Relaxed structures from a DFT study of one Ne atom in amorphous SiOCN with 11% H (modelled as Si40O40N18C10H14)

They can include metastable forms, forms that only their symmetry keeps from distorting, and reference structures, such as a clean host or a free molecule. Many lattices were held, and may come from another functional. Learned potentials proposed many of the starting structures, and made any amorphous part.

A cell of the film with one added Ne (10 C, 14 H, 18 N, 1 Ne, 40 O and 40 Si atoms), relaxed in r2SCAN+rVV10:
123
Lattice="11.8071 -0.0246 -0.1788 -0.0242 11.4162 0.0065 -0.1796 0.0069 11.4107" pbc="T T T"
O 10.584 7.382 -0.133
Si 10.054 10.13 -0.093
Si 5.22 6.207 -0.028
O 5.905 7.718 -0.049
C 0.745 0.799 0.058
C 2.253 3.486 0.057
Si 9.024 7.559 0.3
Si 7.715 4.768 0.352
C 3.333 6.58 0.363
Ne 6.9 0.848 0.502
Si 10.785 3.932 0.476
H 3.852 10.595 0.563
N 1.552 9.352 0.652
C 4.293 9.605 0.656
O 4.015 1.29 0.775
Si 1.287 2.337 1.114
N 6.118 5.099 1.066
Si 2.967 8.418 1.14
Si 2.649 5.111 1.333
H 5.15 9.652 1.34
C 9.194 4.322 1.388
N 10.857 10.022 1.424
Si 0.699 10.673 1.381
O 11.761 3.082 1.513
H 9.051 3.373 1.923
N 9.188 7.7 1.993
H 9.305 5.11 2.145
Si 3.873 1.663 2.341
O 2.316 2.222 2.409
Si 5.407 4.251 2.426
O 3.87 4.762 2.384
H 0.334 5.4 2.395
H 8.344 7.843 2.543
Si 10.474 8.736 2.511
O 5.158 2.623 2.563
C 1.377 5.532 2.676
O 2.719 8.09 2.712
O 1.282 11.099 2.848
O 0.032 7.939 2.912
Si 1.445 7.267 3.314
O 3.809 0.445 3.403
H 1.587 4.8 3.467
H 8.395 1.77 3.626
N 6.378 4.441 3.799
O 9.91 9.259 3.947
H 9.287 3.233 4.039
H 6.688 5.389 4.014
Si 2.352 0.053 4.085
C 8.61 2.47 4.447
H 1.675 2.31 4.588
O 10.365 0.27 4.897
O 1.57 7.558 4.919
O 2.563 10.08 4.909
Si 7.059 3.365 4.981
C 1.694 1.402 5.206
Si 10.441 10.1 5.21
H 0.636 1.149 5.344
Si 1.601 9.016 5.647
Si 9.553 1.466 5.68
O 6.026 2.317 5.696
H 8.862 7.585 5.749
O 0.134 9.681 5.715
O 7.525 4.422 6.091
H 0.741 6.336 6.171
N 8.09 7.104 6.201
O 9.492 9.755 6.479
O 10.683 2.252 6.564
O 9.969 5.068 6.629
O 8.496 0.721 6.678
Si 8.42 5.517 6.809
Si 2.337 1.942 6.889
N 0.763 5.685 6.948
N 6.818 9.773 6.95
O 3.898 1.568 7.03
O 2.384 3.566 7.067
O 5.593 7.35 7.141
O 2.071 8.711 7.139
Si 5.45 1.965 7.176
Si 7.047 8.067 7.172
Si 8.319 10.621 7.216
O 3.581 5.9 7.263
Si 2.218 5.088 7.589
Si 11.217 5.173 7.662
O 4.062 10.296 7.768
O 6.069 0.65 7.896
Si 11.512 2.14 7.965
N 1.217 1.33 8.114
O 5.814 3.207 8.149
Si 5.64 10.512 8.058
Si 4.602 6.701 8.261
O 7.995 5.378 8.363
Si 2.876 9.351 8.376
N -0.031 3.764 8.731
O 10.684 6.249 8.784
N 7.584 7.916 8.823
O 8.482 10.511 8.829
O 10.666 1.176 8.964
N 2.102 5.31 9.313
C 3.697 7.994 9.297
N 1.772 10.221 9.406
Si 7.317 6.369 9.456
Si 1.638 0.513 9.637
Si 5.844 3.904 9.601
C 5.526 5.722 9.581
Si 7.626 9.396 9.678
N 5.961 9.914 9.664
O 3.088 1.234 9.836
Si 0.998 4.263 10.128
Si 2.439 6.831 10.083
N 0.885 7.583 10.109
Si 11.314 6.573 10.245
O 11.055 9.8 10.196
O 4.734 3.16 10.507
O 7.221 3.745 10.511
Si 4.871 8.897 10.547
Si 0.776 9.245 10.452
Si 10.643 1.258 10.586
O 10.169 2.779 10.845
Si 3.466 2.329 10.965
N 8.006 6.264 11.021
O 9.485 0.276 11.129
N 8.478 9.156 11.129
N -0.172 5.083 11.175

A cell of the film with one added Ne (10 C, 14 H, 18 N, 1 Ne, 40 O and 40 Si atoms), relaxed in r2SCAN+rVV10:
123
Lattice="11.8071 -0.0246 -0.1788 -0.0242 11.4162 0.0065 -0.1796 0.0069 11.4107" pbc="T T T"
O 10.579 7.378 -0.14
O 5.899 7.716 -0.056
Si 10.047 10.129 -0.101
C 2.25 3.481 0.049
Si 5.215 6.204 -0.036
C 0.739 0.796 0.05
Si 7.711 4.766 0.344
Si 9.018 7.556 0.291
C 3.328 6.576 0.355
Si 10.782 3.93 0.469
N 1.545 9.349 0.643
C 4.286 9.602 0.649
H 3.844 10.591 0.557
O 4.027 1.289 0.766
Si 1.283 2.332 1.105
N 6.113 5.096 1.058
Si 2.961 8.414 1.133
Si 2.644 5.107 1.325
H 5.141 9.648 1.335
C 9.191 4.324 1.38
N 10.851 10.019 1.417
Si 0.693 10.67 1.373
O 11.758 3.078 1.506
H 9.048 3.378 1.921
N 9.18 7.699 1.985
H 9.302 5.116 2.133
Si 3.874 1.658 2.332
O 2.316 2.214 2.398
Si 5.404 4.249 2.419
O 3.865 4.758 2.376
H 0.329 5.395 2.39
H 8.335 7.846 2.533
Si 10.468 8.734 2.503
O 5.156 2.62 2.562
C 1.372 5.528 2.669
O 2.712 8.086 2.705
O 1.278 11.095 2.84
O 0.024 7.935 2.902
Si 1.438 7.264 3.307
O 3.807 0.439 3.394
H 1.584 4.797 3.461
H 8.405 1.785 3.61
N 6.375 4.441 3.791
O 9.904 9.255 3.938
Ne 7.026 10.955 3.871
H 9.29 3.246 4.044
H 6.687 5.388 4.004
Si 2.349 0.05 4.076
C 8.612 2.477 4.44
H 1.671 2.307 4.579
O 10.358 0.268 4.886
O 1.562 7.556 4.911
O 2.558 10.077 4.901
Si 7.056 3.364 4.972
C 1.691 1.399 5.197
Si 10.435 10.099 5.201
H 0.633 1.145 5.334
Si 1.594 9.014 5.639
Si 9.548 1.465 5.67
O 6.024 2.314 5.686
H 8.856 7.584 5.741
O 0.127 9.68 5.707
O 7.518 4.421 6.084
H 0.735 6.334 6.165
N 8.084 7.102 6.193
O 9.484 9.754 6.469
O 10.679 2.248 6.556
O 9.963 5.066 6.622
O 8.489 0.72 6.665
Si 8.415 5.516 6.801
Si 2.332 1.94 6.88
N 0.757 5.683 6.942
N 6.811 9.771 6.943
O 3.894 1.568 7.021
O 2.377 3.564 7.057
O 5.587 7.348 7.132
O 2.066 8.709 7.131
Si 5.447 1.964 7.166
Si 7.04 8.066 7.164
Si 8.312 10.62 7.206
O 3.575 5.897 7.255
Si 2.212 5.085 7.581
Si 11.211 5.17 7.655
O 4.055 10.294 7.761
O 6.063 0.649 7.888
Si 11.507 2.137 7.957
N 1.213 1.328 8.106
O 5.813 3.206 8.137
Si 5.633 10.511 8.051
Si 4.597 6.698 8.252
O 7.99 5.377 8.356
Si 2.87 9.348 8.368
N -0.036 3.761 8.724
O 10.678 6.245 8.778
N 7.576 7.916 8.815
O 8.476 10.51 8.819
O 10.661 1.174 8.957
N 2.097 5.307 9.306
C 3.691 7.992 9.29
Si 7.311 6.368 9.448
N 1.765 10.218 9.399
Si 1.631 0.51 9.629
Si 5.84 3.903 9.591
C 5.521 5.72 9.572
Si 7.62 9.395 9.67
N 5.955 9.914 9.657
O 3.083 1.229 9.83
Si 0.994 4.259 10.12
Si 2.434 6.829 10.075
N 0.88 7.58 10.101
Si 11.309 6.569 10.238
O 11.049 9.798 10.189
Si 0.769 9.242 10.444
O 4.726 3.161 10.492
O 7.216 3.742 10.503
Si 4.865 8.895 10.54
Si 10.636 1.256 10.579
O 10.164 2.777 10.839
Si 3.464 2.325 10.957
N 7.999 6.262 11.013
O 9.476 0.275 11.122
N 8.473 9.154 11.119
N -0.175 5.08 11.168

A cell of the film with one added Ne (10 C, 14 H, 18 N, 1 Ne, 40 O and 40 Si atoms), relaxed in r2SCAN+rVV10:
123
Lattice="11.8071 -0.0246 -0.1788 -0.0242 11.4162 0.0065 -0.1796 0.0069 11.4107" pbc="T T T"
O 10.599 7.372 -0.134
O 5.919 7.711 -0.05
Si 10.067 10.123 -0.095
Si 5.235 6.199 -0.03
C 0.758 0.79 0.056
C 2.269 3.476 0.056
Si 7.73 4.76 0.349
Si 9.037 7.55 0.297
C 3.348 6.572 0.361
Si 10.801 3.925 0.475
N 1.564 9.344 0.65
H 3.861 10.586 0.558
C 4.304 9.597 0.653
O 4.047 1.285 0.773
Si 1.302 2.328 1.111
N 6.133 5.09 1.063
Si 2.98 8.409 1.138
Si 2.665 5.103 1.332
H 5.161 9.647 1.337
C 9.21 4.317 1.385
N 10.87 10.013 1.423
Si 0.712 10.664 1.38
O -0.031 3.098 1.691
H 9.067 3.371 1.925
N 9.2 7.691 1.991
H 9.321 5.109 2.139
Si 3.892 1.654 2.339
O 2.334 2.21 2.404
Si 5.424 4.246 2.426
O 3.886 4.758 2.384
H 0.348 5.391 2.393
H 8.354 7.836 2.539
Si 10.486 8.728 2.51
O 5.172 2.618 2.569
C 1.391 5.524 2.674
O 2.73 8.083 2.71
O 1.296 11.09 2.847
O 0.043 7.93 2.913
Si 1.458 7.259 3.313
Ne 5.769 7.694 3.324
O 3.825 0.434 3.4
H 1.601 4.793 3.466
H 8.412 1.761 3.622
N 6.398 4.435 3.797
O 9.92 9.251 3.944
H 9.304 3.224 4.036
H 6.715 5.381 4.009
Si 2.368 0.045 4.082
C 8.627 2.461 4.444
H 1.694 2.304 4.586
O 10.382 0.261 4.896
O 1.585 7.549 4.918
O 2.578 10.072 4.907
Si 7.075 3.356 4.978
C 1.711 1.395 5.203
Si 10.455 10.091 5.208
H 0.652 1.143 5.339
Si 1.615 9.008 5.645
Si 9.568 1.457 5.677
O 6.041 2.309 5.692
H 8.868 7.575 5.731
O 0.147 9.67 5.71
O 7.543 4.411 6.089
H 0.756 6.328 6.171
N 8.102 7.095 6.197
O 9.506 9.748 6.477
O 10.698 2.243 6.562
O 9.985 5.061 6.627
O 8.51 0.713 6.674
Si 8.436 5.509 6.805
Si 2.352 1.934 6.887
N 0.778 5.677 6.947
N 6.832 9.765 6.946
O 3.913 1.561 7.028
O 2.398 3.558 7.066
O 5.605 7.344 7.137
O 2.085 8.704 7.137
Si 5.465 1.958 7.172
Si 7.06 8.06 7.168
Si 8.333 10.614 7.213
O 3.596 5.892 7.261
Si 2.233 5.079 7.587
Si 11.232 5.165 7.66
O 4.075 10.288 7.767
O 6.084 0.643 7.892
Si 11.526 2.132 7.963
N 1.232 1.322 8.113
O 5.832 3.2 8.143
Si 5.653 10.504 8.056
Si 4.617 6.694 8.258
O 8.009 5.371 8.359
Si 2.89 9.343 8.375
N -0.016 3.756 8.73
O 10.699 6.24 8.783
N 7.597 7.909 8.819
O 8.496 10.504 8.826
O 10.68 1.168 8.963
N 2.117 5.302 9.312
C 3.711 7.986 9.295
N 1.785 10.212 9.405
Si 7.331 6.362 9.452
Si 1.651 0.505 9.636
Si 5.86 3.898 9.596
C 5.541 5.715 9.578
Si 7.639 9.388 9.676
N 5.975 9.908 9.662
O 3.102 1.224 9.837
Si 1.014 4.254 10.126
Si 2.454 6.823 10.081
N 0.9 7.574 10.107
Si 11.329 6.564 10.244
O 11.068 9.792 10.195
O 4.745 3.156 10.498
O 7.235 3.736 10.508
Si 4.884 8.889 10.545
Si 0.789 9.237 10.45
Si 10.655 1.249 10.585
O 10.183 2.771 10.845
Si 3.484 2.32 10.963
N 8.02 6.256 11.018
O 9.495 0.269 11.129
N 8.492 9.147 11.125
N -0.156 5.075 11.174

A cell of the film with one added Ne (10 C, 14 H, 18 N, 1 Ne, 40 O and 40 Si atoms), relaxed in r2SCAN+rVV10:
123
Lattice="11.8071 -0.0246 -0.1788 -0.0242 11.4162 0.0065 -0.1796 0.0069 11.4107" pbc="T T T"
O 10.56 7.389 -0.141
O 5.88 7.726 -0.06
Si 10.028 10.141 -0.104
C 0.721 0.807 0.048
Si 5.194 6.215 -0.037
C 2.233 3.492 0.051
Si 7.69 4.775 0.342
Si 8.999 7.568 0.29
C 3.31 6.588 0.353
Si 10.762 3.94 0.468
N 1.528 9.361 0.642
C 4.268 9.613 0.644
H 3.827 10.603 0.551
O 4.006 1.298 0.767
Si 1.264 2.344 1.105
N 6.093 5.106 1.056
Si 2.944 8.426 1.13
Si 2.628 5.119 1.324
H 5.125 9.659 1.329
C 9.171 4.336 1.376
N 10.831 10.036 1.413
Si 0.675 10.682 1.371
O 11.738 3.089 1.506
H 9.03 3.397 1.929
N 9.167 7.712 1.982
H 9.279 5.137 2.118
Si 3.853 1.669 2.333
O 2.295 2.225 2.398
Si 5.384 4.26 2.418
O 3.847 4.771 2.378
H 0.313 5.418 2.366
H 8.325 7.853 2.536
Si 10.454 8.748 2.498
O 5.134 2.632 2.561
C 1.353 5.544 2.659
O 2.702 8.099 2.704
O 1.258 11.107 2.839
O 0.019 7.961 2.886
Si 1.424 7.279 3.3
O 3.787 0.45 3.394
H 1.55 4.81 3.452
H 8.375 1.785 3.618
N 6.358 4.45 3.789
O 9.894 9.261 3.938
H 9.266 3.247 4.037
H 6.671 5.397 4.002
Si 2.329 0.06 4.075
Ne 10.474 5.821 4.122
C 8.589 2.482 4.442
H 1.655 2.318 4.578
O 10.339 0.277 4.885
O 1.537 7.567 4.907
O 2.539 10.086 4.899
Si 7.034 3.373 4.973
C 1.672 1.41 5.196
Si 10.419 10.107 5.2
H 0.613 1.159 5.332
Si 1.575 9.023 5.637
Si 9.53 1.473 5.671
O 6 2.324 5.684
O 0.111 9.693 5.711
H 8.851 7.585 5.757
O 7.49 4.43 6.086
H 0.707 6.346 6.173
N 8.074 7.104 6.2
O 9.467 9.761 6.466
O 10.663 2.254 6.555
O 8.472 0.727 6.666
O 9.932 5.043 6.652
Si 8.391 5.516 6.812
Si 2.313 1.948 6.879
N 0.73 5.685 6.941
N 6.794 9.776 6.939
O 3.874 1.575 7.021
O 2.358 3.573 7.058
O 5.571 7.35 7.129
O 2.048 8.715 7.128
Si 5.426 1.972 7.165
Si 7.024 8.07 7.164
Si 8.294 10.627 7.204
O 3.551 5.909 7.252
Si 2.19 5.094 7.58
Si 11.19 5.171 7.665
O 4.036 10.302 7.756
O 6.046 0.655 7.881
Si 11.49 2.144 7.957
Si 5.615 10.517 8.046
N 1.195 1.335 8.105
O 5.792 3.213 8.137
Si 4.577 6.707 8.249
O 7.959 5.382 8.364
Si 2.851 9.357 8.365
N -0.05 3.765 8.73
O 10.659 6.254 8.781
N 7.556 7.924 8.816
O 8.457 10.518 8.817
O 10.643 1.181 8.956
N 2.078 5.317 9.305
C 3.673 8.001 9.286
N 1.748 10.227 9.396
Si 7.286 6.379 9.452
Si 1.614 0.519 9.628
Si 5.82 3.912 9.59
C 5.498 5.729 9.572
Si 7.6 9.405 9.668
N 5.936 9.924 9.653
O 3.064 1.239 9.83
Si 0.978 4.268 10.123
Si 2.416 6.839 10.073
N 0.862 7.59 10.1
Si 11.292 6.58 10.24
O 11.03 9.809 10.187
Si 0.751 9.253 10.443
O 4.708 3.169 10.493
O 7.195 3.751 10.502
Si 4.845 8.905 10.536
Si 10.617 1.266 10.578
O 10.145 2.787 10.837
Si 3.446 2.334 10.957
N 11.615 5.066 10.99
N 7.978 6.273 11.014
O 9.455 0.286 11.118
N 8.454 9.165 11.117

A cell of the film with one added Ne (10 C, 14 H, 18 N, 1 Ne, 40 O and 40 Si atoms), relaxed in r2SCAN+rVV10:
123
Lattice="11.2097 -0.1051 0.1623 -0.1026 11.5566 -0.0833 0.1609 -0.0828 11.475" pbc="T T T"
Si 4.418 4.351 0.15
H 6.247 1.807 0.172
Si 5.14 7.06 0.18
C 6.141 0.726 0.362
O 10.263 9.051 0.449
Si 0.531 9.827 0.441
O 11.2 1.153 0.504
Si 3.44 9.266 0.482
Si 8.216 7.203 0.599
N 1.826 8.711 0.61
C 6.682 6.16 0.737
Si 7.913 0.323 0.946
Si 4.334 0.57 0.954
H 0.298 3.721 1.036
O 4.483 8.191 1.127
O 8.8 1.672 1.306
O 3.818 10.617 1.323
H 1.664 8.131 1.435
Si 10.388 1.675 1.781
N 0.031 3.244 1.894
N 4.84 4.245 1.892
O 0.499 10.408 1.991
O 8.852 7.194 2.058
O 4.06 1.687 2.169
O 7.777 10.93 2.195
Si 6.143 5.347 2.288
N 7.615 4.633 2.84
Si 4.487 3.016 3.102
Si 8.745 5.944 3.077
N 10.484 0.731 3.199
O 10.157 5.241 3.179
O 5.789 6.47 3.447
Si 11.178 4.035 3.475
Si 10.872 10.699 3.481
O 6.872 8.904 3.563
Si 7.895 10.161 3.613
O 5.941 2.786 3.837
O 8.394 2.068 3.942
O 1.141 5.059 3.937
H 0.763 7.955 3.884
N 9.541 9.621 3.877
Si 7.44 3.374 4.003
Si 6.675 7.506 4.364
Si 9.854 1.626 4.49
H 2.366 3.002 4.525
O 10.753 2.971 4.637
C 8.421 6.862 4.581
C 3.405 3.298 4.732
O 0.563 10.921 4.728
Ne 4.002 10.868 4.681
C 0.27 7.715 4.837
Si 9.675 8.218 4.935
O 7.414 11.037 4.925
H 3.805 2.437 5.3
Si 0.599 5.921 5.266
N 7.881 4.053 5.506
H 0.759 8.361 5.582
O 5.875 7.811 5.737
Si 8.698 5.553 5.786
N 9.792 0.627 5.872
O 4.104 5.972 6.01
Si 3.181 4.63 6.18
N 10.36 5.253 6.192
Si 8.2 0.198 6.305
O 1.738 5.432 6.316
Si 11.286 -0.107 6.377
O 9.165 8.661 6.436
O 7.4 1.582 6.648
O 0.821 1.295 6.834
Si 4.841 7.184 6.814
Si 7.769 3.144 6.953
O 7.939 6.125 7.068
O 0.048 10.436 7.319
O 8.248 10.814 7.533
O 3.333 3.847 7.642
O 4.112 8.436 7.552
H 3.243 11.327 7.587
Si 10.503 4.486 7.726
H 1.576 7.64 7.819
Si 8.62 9.246 7.839
N 9.191 3.387 7.908
N 6.562 3.882 7.933
O 0.558 3.654 7.975
O 5.503 6.362 8.023
Si 6.883 5.559 8.137
Si 0.611 2.056 8.276
O 7.18 8.727 8.443
N 3.149 10.87 8.486
C 1.635 8.314 8.68
Si 0.289 9.569 8.739
O 10.554 5.717 8.82
Si 3.272 9.186 8.753
O 4.769 2.113 9.004
Si 3.316 2.913 9.01
N 2.07 1.717 9.072
C 9.796 8.701 9.196
Si 6.16 2.884 9.269
O 7.51 1.932 9.435
N 10.418 1.54 9.459
Si 9.018 2.616 9.47
C 7.751 6.186 9.575
Si 9.54 6.73 9.57
H 1.491 7.696 9.58
Si 2.492 0.215 9.842
Si 7.034 7.861 9.803
O 5.508 7.712 10.232
C 0.766 10.758 10.209
O 3.721 9.384 10.342
N 6.002 3.901 10.645
Si 10.679 0.34 10.696
H 6.266 0.21 10.822
C 3.097 3.6 10.759
N 8.811 3.779 10.761
H 2.399 4.447 10.767
Si 7.419 4.881 10.868
Si 9.262 9.426 10.851
H 9.663 4.26 11.049
O 3.445 0.66 11.137
N 9.056 11.122 11.069
H 2.601 2.762 11.25
O 9.686 6.514 11.211
N 7.858 8.53 11.227
O 4.183 5.846 11.455

A cell of the film with one added Ne (10 C, 14 H, 18 N, 1 Ne, 40 O and 40 Si atoms), relaxed in r2SCAN+rVV10:
123
Lattice="11.2097 -0.1051 0.1623 -0.1026 11.5566 -0.0833 0.1609 -0.0828 11.475" pbc="T T T"
Si 4.42 4.356 0.149
H 6.25 1.811 0.172
Si 5.143 7.065 0.181
C 6.144 0.73 0.361
O 10.267 9.054 0.449
Si 0.534 9.83 0.441
O 11.202 1.157 0.505
Si 3.444 9.271 0.483
Si 8.219 7.207 0.599
N 1.831 8.715 0.613
C 6.685 6.165 0.737
Si 7.914 0.326 0.946
Si 4.337 0.576 0.954
H 0.295 3.726 1.037
O 4.488 8.197 1.127
O 8.802 1.675 1.306
O 3.822 10.623 1.323
H 1.669 8.137 1.439
Si 10.389 1.678 1.781
N 0.03 3.248 1.895
N 4.841 4.251 1.892
O 0.501 10.411 1.992
O 8.857 7.197 2.059
O 4.063 1.693 2.169
O 7.777 10.934 2.195
Si 6.144 5.353 2.288
N 7.616 4.639 2.842
Si 4.489 3.022 3.101
Si 8.748 5.948 3.078
N 10.486 0.734 3.199
O 10.158 5.243 3.184
O 5.789 6.476 3.447
Si 11.18 4.037 3.477
Si 10.874 10.702 3.482
O 6.871 8.909 3.566
Si 7.896 10.164 3.613
O 5.943 2.791 3.836
O 8.397 2.073 3.942
O 1.144 5.061 3.937
H 0.749 7.944 3.865
N 9.542 9.625 3.877
Si 7.442 3.379 4.003
Ne 3.337 8.687 4.016
Si 6.678 7.509 4.366
Si 9.856 1.629 4.491
H 2.37 3.007 4.527
O 10.757 2.973 4.638
C 8.422 6.866 4.581
C 3.408 3.305 4.732
O 0.564 10.924 4.729
C 0.27 7.716 4.828
Si 9.676 8.222 4.935
O 7.416 11.041 4.925
H 3.812 2.446 5.301
Si 0.6 5.925 5.265
N 7.883 4.057 5.507
H 0.77 8.37 5.558
O 5.881 7.812 5.741
Si 8.7 5.557 5.787
N 9.794 0.63 5.873
O 4.105 5.98 6.011
Si 3.182 4.637 6.18
N 10.362 5.256 6.191
Si 8.202 0.202 6.305
O 1.739 5.437 6.316
Si 11.288 -0.104 6.377
O 9.169 8.665 6.436
O 7.402 1.585 6.649
O 0.822 1.299 6.835
Si 4.845 7.189 6.816
Si 7.772 3.148 6.954
O 7.942 6.129 7.069
O 0.051 10.44 7.32
O 8.25 10.817 7.534
O 3.335 3.853 7.642
O 4.117 8.441 7.554
H 3.247 11.332 7.589
Si 10.505 4.49 7.726
H 1.58 7.646 7.816
Si 8.623 9.25 7.84
N 9.194 3.391 7.908
N 6.565 3.886 7.934
O 0.561 3.658 7.974
O 5.505 6.364 8.025
Si 6.885 5.563 8.137
Si 0.613 2.06 8.276
O 7.183 8.73 8.443
N 3.153 10.874 8.488
C 1.639 8.318 8.679
Si 0.292 9.573 8.739
O 10.557 5.721 8.82
Si 3.275 9.191 8.754
O 4.77 2.118 9.004
Si 3.318 2.919 9.009
N 2.072 1.722 9.073
C 9.799 8.705 9.197
Si 6.162 2.888 9.269
O 7.512 1.936 9.435
N 10.42 1.544 9.46
Si 9.02 2.62 9.47
C 7.754 6.19 9.576
Si 9.543 6.734 9.571
H 1.495 7.699 9.578
Si 2.495 0.22 9.843
Si 7.037 7.865 9.803
O 5.512 7.717 10.232
C 0.769 10.762 10.21
O 3.723 9.388 10.343
N 6.004 3.907 10.645
Si 10.682 0.344 10.697
H 6.268 0.215 10.821
C 3.099 3.607 10.759
N 8.813 3.784 10.761
H 2.402 4.455 10.766
Si 7.422 4.885 10.869
Si 9.265 9.43 10.852
H 9.666 4.265 11.048
O 3.447 0.666 11.138
N 9.058 11.126 11.07
H 2.602 2.77 11.25
O 9.689 6.518 11.212
N 7.862 8.534 11.228
O 4.186 5.852 11.456

A cell of the film with one added Ne (10 C, 14 H, 18 N, 1 Ne, 40 O and 40 Si atoms), relaxed in r2SCAN+rVV10:
123
Lattice="11.2097 -0.1051 0.1623 -0.1026 11.5566 -0.0833 0.1609 -0.0828 11.475" pbc="T T T"
Si 4.417 4.353 0.146
H 6.256 1.814 0.171
Si 5.14 7.061 0.179
C 6.145 0.734 0.358
O 10.27 9.049 0.444
Si 0.534 9.834 0.44
O 11.2 1.15 0.507
Si 3.451 9.275 0.482
Si 8.216 7.203 0.599
N 1.838 8.731 0.622
C 6.682 6.161 0.736
Ne 0.869 5.966 0.768
Si 7.913 0.323 0.944
Si 4.34 0.577 0.95
H 0.313 3.701 1.041
O 4.488 8.194 1.126
O 8.8 1.671 1.306
O 3.838 10.623 1.322
H 1.683 8.184 1.47
Si 10.387 1.67 1.783
N 0.032 3.236 1.899
N 4.838 4.248 1.889
O 0.494 10.411 1.991
O 8.858 7.189 2.057
O 4.06 1.692 2.164
O 7.773 10.929 2.193
Si 6.141 5.348 2.286
N 7.611 4.634 2.839
Si 4.485 3.02 3.099
Si 8.744 5.941 3.077
N 10.477 0.727 3.201
O 10.15 5.23 3.188
O 5.786 6.47 3.445
Si 11.178 4.029 3.477
Si 10.867 10.697 3.482
O 6.87 8.903 3.563
Si 7.892 10.16 3.612
O 5.938 2.789 3.835
O 8.392 2.069 3.942
O 1.14 5.058 3.935
H 0.759 7.951 3.879
N 9.537 9.618 3.875
Si 7.438 3.375 4.002
Si 6.674 7.505 4.364
Si 9.851 1.625 4.492
H 2.364 3.005 4.52
O 10.754 2.967 4.641
C 8.419 6.861 4.579
C 3.403 3.3 4.728
O 0.558 10.918 4.729
C 0.268 7.713 4.833
Si 9.672 8.217 4.934
O 7.413 11.036 4.924
H 3.804 2.439 5.295
Si 0.597 5.92 5.264
N 7.88 4.053 5.506
H 0.757 8.36 5.577
O 5.875 7.809 5.738
Si 8.697 5.552 5.785
N 9.79 0.626 5.874
O 4.103 5.973 6.008
Si 3.18 4.631 6.177
N 10.359 5.253 6.191
Si 8.197 0.197 6.304
O 1.737 5.432 6.314
Si 11.283 -0.108 6.378
O 9.165 8.661 6.435
O 7.398 1.581 6.648
O 0.818 1.295 6.833
Si 4.84 7.183 6.814
Si 7.769 3.144 6.953
O 7.938 6.125 7.067
O 0.049 10.435 7.319
O 8.245 10.812 7.533
O 3.334 3.846 7.638
O 4.111 8.434 7.552
H 3.242 11.326 7.586
Si 10.503 4.486 7.725
H 1.576 7.634 7.828
Si 8.62 9.246 7.838
N 9.192 3.387 7.907
N 6.562 3.882 7.932
O 0.559 3.654 7.973
O 5.501 6.359 8.023
Si 6.882 5.559 8.135
Si 0.611 2.056 8.275
O 7.18 8.726 8.442
N 3.149 10.869 8.485
C 1.636 8.313 8.685
Si 0.289 9.569 8.739
O 10.555 5.717 8.82
Si 3.273 9.186 8.753
O 4.771 2.111 9
Si 3.318 2.911 9.005
N 2.071 1.716 9.069
C 9.796 8.701 9.195
Si 6.161 2.884 9.267
O 7.511 1.933 9.434
N 10.419 1.542 9.46
Si 9.019 2.617 9.47
C 7.751 6.185 9.573
Si 9.539 6.729 9.568
H 1.491 7.7 9.588
Si 2.493 0.215 9.841
Si 7.035 7.862 9.802
O 5.51 7.713 10.23
C 0.767 10.759 10.207
O 3.725 9.386 10.341
N 6.002 3.903 10.643
Si 10.68 0.341 10.696
H 6.27 0.22 10.817
C 3.101 3.6 10.752
N 8.812 3.78 10.761
H 2.404 4.448 10.751
Si 7.42 4.882 10.867
Si 9.265 9.425 10.851
O 3.445 0.66 11.136
H 9.664 4.258 11.054
N 9.057 11.12 11.07
H 2.6 2.766 11.244
O 9.682 6.514 11.208
N 7.86 8.531 11.228
O 4.182 5.849 11.453
